Relaxed structures from a DFT study of the intrinsic stacking fault on (111) in Ag (Fm-3m)

They can include metastable forms and reference structures, such as a clean host or a free molecule. Learned potentials proposed many of the starting structures, and made any amorphous part.

The alloy (Ag72), relaxed in r2SCAN:
72
Lattice="8.7081 -5.0276 0 0 10.0552 0 -1.4514 0.8379 14.2592" pbc="T T T"
Ag 5.806 -3.352 1.193
Ag 1.452 -0.839 1.193
Ag 4.355 -0.839 1.193
Ag 7.258 -0.839 1.193
Ag 0.001 1.675 1.193
Ag 2.904 1.675 1.193
Ag 5.806 1.675 1.193
Ag 1.452 4.189 1.193
Ag 4.355 4.189 1.193
Ag 7.258 4.189 1.193
Ag 0.001 6.703 1.193
Ag 2.904 6.703 1.193
Ag 4.355 -2.514 3.57
Ag 7.257 -2.514 3.57
Ag 0.001 0 3.57
Ag 2.903 0 3.57
Ag 5.806 0 3.57
Ag 1.452 2.513 3.57
Ag 4.355 2.513 3.57
Ag 7.257 2.513 3.57
Ag 0.001 5.027 3.57
Ag 2.903 5.027 3.57
Ag 5.806 5.027 3.57
Ag 1.452 7.541 3.57
Ag 7.257 -4.19 5.944
Ag 2.903 -1.676 5.944
Ag 5.806 -1.676 5.944
Ag 1.452 0.838 5.944
Ag 4.354 0.838 5.944
Ag 7.257 0.838 5.944
Ag 0 3.352 5.944
Ag 2.903 3.352 5.944
Ag 5.806 3.352 5.944
Ag 1.452 5.865 5.944
Ag 4.354 5.865 5.944
Ag 0 8.379 5.944
Ag 5.805 -3.352 8.317
Ag 1.451 -0.838 8.317
Ag 4.354 -0.838 8.317
Ag 7.257 -0.838 8.317
Ag 0 1.676 8.317
Ag 2.902 1.676 8.317
Ag 5.805 1.676 8.317
Ag 1.451 4.19 8.317
Ag 4.354 4.19 8.317
Ag 7.257 4.19 8.317
Ag 0 6.704 8.317
Ag 2.902 6.704 8.317
Ag 4.353 -2.513 10.69
Ag 7.256 -2.513 10.69
Ag -0.001 0 10.69
Ag 2.902 0 10.69
Ag 5.805 0 10.69
Ag 1.451 2.514 10.69
Ag 4.353 2.514 10.69
Ag 7.256 2.514 10.69
Ag -0.001 5.028 10.69
Ag 2.902 5.028 10.69
Ag 5.805 5.028 10.69
Ag 1.451 7.542 10.69
Ag 7.256 -4.189 13.067
Ag 2.902 -1.675 13.067
Ag 5.804 -1.675 13.067
Ag 1.45 0.839 13.067
Ag 4.353 0.839 13.067
Ag 7.256 0.839 13.067
Ag -0.001 3.352 13.067
Ag 2.902 3.352 13.067
Ag 5.804 3.352 13.067
Ag 1.45 5.866 13.067
Ag 4.353 5.866 13.067
Ag -0.001 8.38 13.067
